Relaxed point defects in K2CuSb (Cmcm)

Each is one defect in a periodic cell, named by the atoms that it adds and removes. Nearby atoms may have rearranged, and its site needn't be the most stable one. Unless it was free, the lattice is the bulk crystal's, which may come from another functional.

Sb in place of one Cu atom (Cu11K24Sb13, charge +2), relaxed in r2SCAN:
48
Lattice="10.5481 0 0 0 0 12.4795 5.274 -11.8476 0" pbc="T T T"
Cu 5.375 -3.968 0.094
Sb 10.732 -6.027 1.546
K 8.855 -10.582 1.567
K 12.226 -10.452 1.572
Sb 5.415 -9.734 1.557
K 7.226 -6.666 1.565
K 3.653 -6.545 1.565
K 8.598 -3.005 1.614
K 1.768 -2.754 1.568
Sb 5.235 -2.011 1.619
Cu 10.385 -0.064 2.784
Cu 10.531 -7.864 3.215
Cu 5.359 -3.942 3.219
Sb 10.545 -1.825 4.537
K 7.048 -1.158 4.641
K 13.987 -9.105 4.734
Sb 5.393 -5.994 4.65
K 8.876 -5.244 4.728
K 12.418 -5.151 4.668
K 3.536 -1.213 4.66
Sb 10.492 -9.796 4.769
K 6.996 -9.267 4.762
Cu 5.33 -3.97 6.109
Cu 10.35 -0.015 6.227
Cu 10.637 -7.864 6.352
K 8.749 -2.725 7.743
K 1.751 -2.607 7.712
Sb 5.268 -2.053 7.711
K 8.806 -10.673 7.825
K 12.318 -10.665 7.842
K 7.156 -6.728 7.789
K 3.609 -6.587 7.768
Sb 10.659 -5.861 7.836
Sb 5.281 -10.066 7.925
Cu 10.571 -7.887 9.303
Cu 5.38 -3.99 9.261
Cu 15.665 -11.78 9.717
Sb 10.464 -9.849 10.861
K 7.015 -9.105 10.903
K 13.855 -8.833 10.868
Sb 5.348 -5.842 10.93
K 8.832 -5.274 10.888
K 12.427 -5.198 10.931
Sb 10.715 -2.113 10.945
K 6.963 -1.355 10.885
K 3.609 -1.309 10.908
Cu 10.537 -7.866 12.354
Sb 14.909 -11.828 12.456

Sb in place of one Cu atom (Cu11K24Sb13, charge +1, atomic moments summing to 0.5 μB), relaxed in r2SCAN:
48
Lattice="10.5481 0 0 0 0 12.4795 5.274 -11.8476 0" pbc="T T T"
Cu 5.34 -3.97 0.078
Sb 10.684 -6.01 1.547
K 8.853 -10.574 1.575
K 12.241 -10.478 1.576
Sb 5.424 -9.721 1.591
K 7.209 -6.65 1.55
K 3.635 -6.537 1.564
K 8.616 -2.967 1.603
K 1.732 -2.737 1.558
Sb 5.212 -2.017 1.616
Cu 10.406 -0.051 2.823
Cu 10.563 -7.867 3.208
Cu 5.312 -3.946 3.221
Sb 10.529 -1.854 4.557
K 7.045 -1.166 4.635
K 14.002 -9.117 4.741
Sb 5.394 -5.998 4.659
K 8.879 -5.239 4.716
K 12.418 -5.148 4.662
K 3.516 -1.209 4.654
Sb 10.506 -9.803 4.764
K 7.008 -9.249 4.773
Cu 5.345 -3.961 6.107
Cu 10.443 -0.007 6.225
Cu 10.62 -7.865 6.345
K 8.755 -2.711 7.737
K 1.752 -2.609 7.702
Sb 5.268 -2.043 7.713
K 8.772 -10.664 7.828
K 12.292 -10.657 7.837
K 7.155 -6.724 7.805
K 3.613 -6.595 7.769
Sb 10.657 -5.86 7.832
Sb 5.244 -10.028 7.915
Cu 10.547 -7.891 9.302
Cu 5.356 -3.981 9.271
Cu 15.698 -11.789 9.694
Sb 10.45 -9.854 10.862
K 6.981 -9.125 10.915
K 13.868 -8.876 10.87
Sb 5.39 -5.854 10.918
K 8.862 -5.282 10.9
K 12.444 -5.213 10.934
Sb 10.726 -2.129 10.898
K 3.615 -1.312 10.894
K 6.987 -1.342 10.887
Cu 10.54 -7.885 12.381
Sb 14.951 -11.843 12.472

K in place of one Sb atom (Cu12K25Sb11, charge +2), relaxed in r2SCAN:
48
Lattice="10.5481 0 0 0 0 12.4795 5.274 -11.8476 0" pbc="T T T"
Cu 10.533 -8.019 0.146
Cu 10.55 -0.024 0.371
K 8.791 -10.832 1.562
K 12.313 -10.812 1.565
K 5.33 -8.745 1.571
K 3.374 -5.866 1.558
Sb 10.535 -5.946 1.559
K 7.157 -5.809 1.557
K 1.716 -2.661 1.564
K 8.839 -2.649 1.562
Sb 5.274 -2.24 1.558
Cu 10.534 -0.029 2.749
Cu 10.533 -8.023 2.966
Cu 5.269 -3.945 3.406
Sb 10.551 -9.928 4.615
Sb 5.267 -6.177 4.574
Sb 10.544 -1.745 4.621
K 8.801 -5.253 4.732
K 12.277 -5.256 4.732
K 3.52 -1.293 4.714
K 7.024 -1.303 4.709
K 7.179 -9.184 4.901
K 13.936 -9.21 4.884
Cu 5.251 -4.092 6.002
Cu 10.549 -8.019 6.238
Cu 5.273 -11.845 6.387
K 12.303 -10.755 7.804
K 8.813 -10.75 7.802
Sb 5.284 -9.812 7.801
K 3.512 -6.63 7.8
K 6.999 -6.598 7.8
Sb 10.537 -6.067 7.802
K 1.722 -2.752 7.797
K 8.832 -2.749 7.798
Sb 5.277 -2.342 7.797
Cu 10.549 -0.006 9.202
Cu 10.544 -8.019 9.366
Cu 5.252 -4.094 9.594
K 7.181 -9.188 10.707
K 13.946 -9.224 10.727
K 12.277 -5.252 10.87
K 8.799 -5.248 10.869
K 3.522 -1.298 10.883
K 7.026 -1.305 10.891
Sb 10.555 -9.932 10.985
Sb 5.268 -6.181 11.021
Sb 10.549 -1.742 10.98
Cu 5.269 -3.951 12.191

K in place of one Sb atom (Cu12K25Sb11, charge +1, atomic moments summing to 0.5 μB), relaxed in r2SCAN:
48
Lattice="10.5481 0 0 0 0 12.4795 5.274 -11.8476 0" pbc="T T T"
Cu 10.488 -8.017 0.154
Cu 0.398 -0.246 0.389
K 5.57 -9.018 1.541
K 8.867 -10.874 1.561
K 12.315 -10.719 1.566
K 3.306 -6.273 1.555
K 7.08 -5.854 1.557
Sb 10.465 -5.938 1.561
K 1.878 -2.863 1.561
K 8.955 -2.578 1.559
Sb 5.378 -2.175 1.56
Cu 0.421 -0.241 2.733
Cu 10.483 -8.012 2.98
Cu 5.205 -3.914 3.346
Sb 5.211 -6.093 4.588
Sb 10.502 -9.898 4.659
K 8.765 -5.183 4.721
K 12.234 -5.221 4.722
Sb 10.538 -1.799 4.706
K 3.471 -1.255 4.658
K 7.018 -1.28 4.697
K 13.896 -9.169 4.865
K 7.138 -9.128 4.907
Cu 5.209 -4.001 5.998
Cu 10.508 -8.028 6.327
Cu 0 0.001 6.428
K 8.756 -10.774 7.794
K 12.304 -10.748 7.803
Sb 5.258 -9.768 7.795
K 3.486 -6.589 7.803
K 6.963 -6.529 7.798
Sb 10.505 -6.027 7.818
K 1.729 -2.764 7.794
K 8.799 -2.751 7.798
Sb 5.247 -2.253 7.798
Cu 10.546 -0.004 9.159
Cu 10.491 -8.025 9.319
Cu 5.204 -3.999 9.6
K 13.911 -9.185 10.74
K 7.165 -9.108 10.675
K 8.763 -5.177 10.878
K 12.236 -5.22 10.876
Sb 10.528 -1.798 10.893
K 3.453 -1.253 10.933
K 7.006 -1.281 10.9
Sb 10.517 -9.912 10.962
Sb 5.21 -6.094 11.007
Cu 5.187 -3.914 12.249

Cu in place of one Sb atom (Cu13K24Sb11, charge -2), relaxed in r2SCAN:
48
Lattice="10.5481 0 0 0 0 12.4795 5.274 -11.8476 0" pbc="T T T"
Cu 5.28 -3.98 0.003
Cu 10.482 -7.972 0.206
Cu 10.504 -0.136 0.396
K 12.415 -10.663 1.539
K 7.028 -6.668 1.547
Sb 10.55 -5.845 1.549
K 1.798 -2.719 1.529
K 8.712 -10.665 1.577
Cu 5.28 -9.894 1.557
K 3.521 -6.702 1.572
K 8.819 -2.659 1.578
Sb 5.303 -2.035 1.558
Cu 0.236 -0.126 2.721
Cu 10.583 -7.959 2.914
Cu 5.286 -3.979 3.115
K 14.233 -9.368 4.518
K 7.061 -9.183 4.592
K 3.433 -1.182 4.62
Sb 10.637 -9.712 4.731
Sb 5.287 -5.864 4.75
K 12.295 -5.265 4.677
K 8.802 -5.157 4.673
Sb 10.488 -1.741 4.734
K 6.981 -1.223 4.662
Cu 5.277 -3.979 6.405
Cu 10.565 -7.943 6.516
Cu 10.554 -0.02 6.521
K 8.702 -10.627 7.805
K 12.367 -10.619 7.791
Sb 5.271 -9.714 7.807
K 3.44 -6.701 7.774
K 7.104 -6.704 7.829
Sb 10.549 -5.798 7.82
K 1.771 -2.7 7.78
K 8.71 -2.736 7.804
Sb 5.239 -1.901 7.799
Cu 10.492 -7.938 9.136
Cu 10.521 -0.032 9.073
Cu 5.276 -3.97 9.21
Sb 10.45 -9.74 10.879
Sb 5.268 -5.867 10.85
K 8.79 -5.205 10.938
K 12.307 -5.171 10.923
Sb 10.548 -1.755 10.858
K 3.49 -1.21 10.945
K 7.049 -1.202 10.95
K 14.034 -9.211 10.989
K 6.871 -9.338 11.093

Cu in place of one Sb atom (Cu13K24Sb11, charge -1, atomic moments summing to 0.4 μB), relaxed in r2SCAN:
48
Lattice="10.5481 0 0 0 0 12.4795 5.274 -11.8476 0" pbc="T T T"
Cu 5.282 -3.964 0.011
Cu 10.533 -7.952 0.184
Cu 10.633 -0.196 0.395
K 12.408 -10.666 1.547
K 8.68 -10.693 1.57
Cu 5.289 -9.934 1.565
K 3.526 -6.695 1.568
K 7.019 -6.656 1.551
Sb 10.541 -5.864 1.555
K 1.812 -2.765 1.566
K 8.799 -2.686 1.554
Sb 5.299 -2.009 1.556
Cu 0.131 -0.192 2.727
Cu 10.573 -7.949 2.934
Cu 5.276 -3.962 3.104
K 14.166 -9.301 4.565
K 7.017 -9.186 4.597
K 3.473 -1.212 4.646
Sb 10.57 -9.754 4.685
Sb 5.283 -5.859 4.724
K 8.792 -5.161 4.676
K 12.309 -5.22 4.684
K 7.004 -1.249 4.673
Sb 10.512 -1.743 4.76
Cu 10.562 -7.938 6.422
Cu 5.277 -3.968 6.374
Cu 5.271 -11.837 6.523
K 8.715 -10.613 7.805
K 12.369 -10.622 7.795
Sb 5.275 -9.691 7.807
K 3.467 -6.667 7.777
K 7.073 -6.662 7.824
Sb 10.539 -5.855 7.8
K 1.764 -2.705 7.791
K 8.72 -2.727 7.803
Sb 5.238 -1.915 7.801
Cu 15.808 -11.834 9.098
Cu 10.549 -7.939 9.177
Cu 5.268 -3.962 9.237
Sb 10.521 -1.759 10.843
Sb 10.509 -9.758 10.913
Sb 5.26 -5.863 10.874
K 8.781 -5.199 10.928
K 12.299 -5.17 10.913
K 7.01 -1.227 10.923
K 6.92 -9.275 11.05
K 14.066 -9.196 10.988
K 3.473 -1.224 10.951

One Cu vacancy (Cu23K48Sb24, charge -1), relaxed in r2SCAN:
95
Lattice="0 7.8984 -12.4795 0 -7.8984 -12.4795 -15.8221 3.9492 0" pbc="T T T"
K -7.04 1.23 -23.406
Sb -10.569 1.949 -23.407
K -3.484 1.262 -23.35
Cu 0 0.049 -21.655
K -3.461 -1.235 -20.272
Sb -5.29 1.991 -20.278
K -12.36 2.717 -20.263
K -8.802 2.702 -20.284
Sb 0 -2.011 -20.224
K -1.754 2.731 -20.241
Cu -10.544 -0.002 -18.722
Cu 0 -0.047 -18.69
Cu -5.282 3.943 -18.723
K -8.807 -2.705 -17.163
Sb -5.293 -2.002 -17.154
K -7.037 1.24 -17.165
K -3.487 1.21 -17.152
Sb -10.541 1.946 -17.156
K -8.788 5.183 -17.168
K -1.751 5.152 -17.197
Sb -5.28 5.896 -17.168
K -1.773 -2.749 -17.105
K -14.055 1.198 -17.111
Sb 0 1.905 -17.145
K -12.337 5.177 -17.147
Cu -5.278 -3.957 -15.596
Cu -10.546 -0.008 -15.597
Cu -0.006 -0.032 -15.566
Cu -5.279 3.94 -15.608
Cu -10.536 7.893 -15.606
Sb -15.816 9.912 -14.186
K -3.47 6.627 -14.095
K -14.073 6.725 -14.053
K -1.672 -5.398 -13.959
Sb -10.575 -1.953 -14.03
Sb -0.005 -1.994 -14.008
K -14.153 -1.46 -13.958
K -3.484 -1.265 -14.017
K -7.053 -1.238 -14.039
Sb -5.277 1.988 -14.048
K -12.349 2.684 -14.019
K -8.791 2.711 -14.035
K -1.742 2.777 -14.048
Sb -10.536 5.942 -14.045
K -7.018 6.658 -14.046
Cu -5.285 -3.952 -12.471
Cu -10.547 -0.004 -12.465
Cu -15.82 3.946 -12.482
Cu -5.273 3.947 -12.498
Cu -10.535 7.898 -12.492
K -1.67 5.4 -10.999
Sb -15.817 5.935 -10.954
K -14.151 9.345 -11
K -1.75 -2.781 -10.908
K -12.351 -2.684 -10.865
K -8.804 -2.712 -10.915
Sb -5.286 -1.997 -10.915
K -14.08 1.166 -10.913
K -7.031 1.234 -10.925
K -3.474 1.26 -10.939
Sb -10.545 1.955 -10.913
K -12.338 5.209 -10.944
K -8.77 5.185 -10.92
Sb -5.247 5.897 -10.932
Sb -0.005 -5.972 -10.773
Cu -5.285 -3.948 -9.354
Cu -10.543 0.004 -9.351
Cu -15.818 3.973 -9.396
Cu -5.276 3.953 -9.363
Cu -10.545 7.901 -9.363
K -14.05 6.69 -7.853
Sb -10.541 -1.952 -7.791
Sb 0.001 -1.913 -7.817
K -14.071 -1.208 -7.762
K -7.034 -1.24 -7.792
K -3.484 -1.232 -7.814
Sb -5.281 1.999 -7.804
K -12.335 2.733 -7.81
K -8.785 2.706 -7.795
K -1.767 2.745 -7.85
Sb -10.531 5.947 -7.806
K -7.016 6.647 -7.798
Cu -0.001 0.039 -6.27
Cu -10.541 0.002 -6.238
Cu -5.279 3.947 -6.239
K -14.07 1.214 -4.719
K -7.021 1.243 -4.676
K -3.463 1.226 -4.696
Sb -10.531 1.953 -4.683
Sb -0.002 2.003 -4.735
K -12.363 5.181 -4.689
Cu -0.002 -0.057 -3.304
Sb -5.253 1.995 -1.553
K -12.338 2.682 -1.611
K -8.783 2.715 -1.554
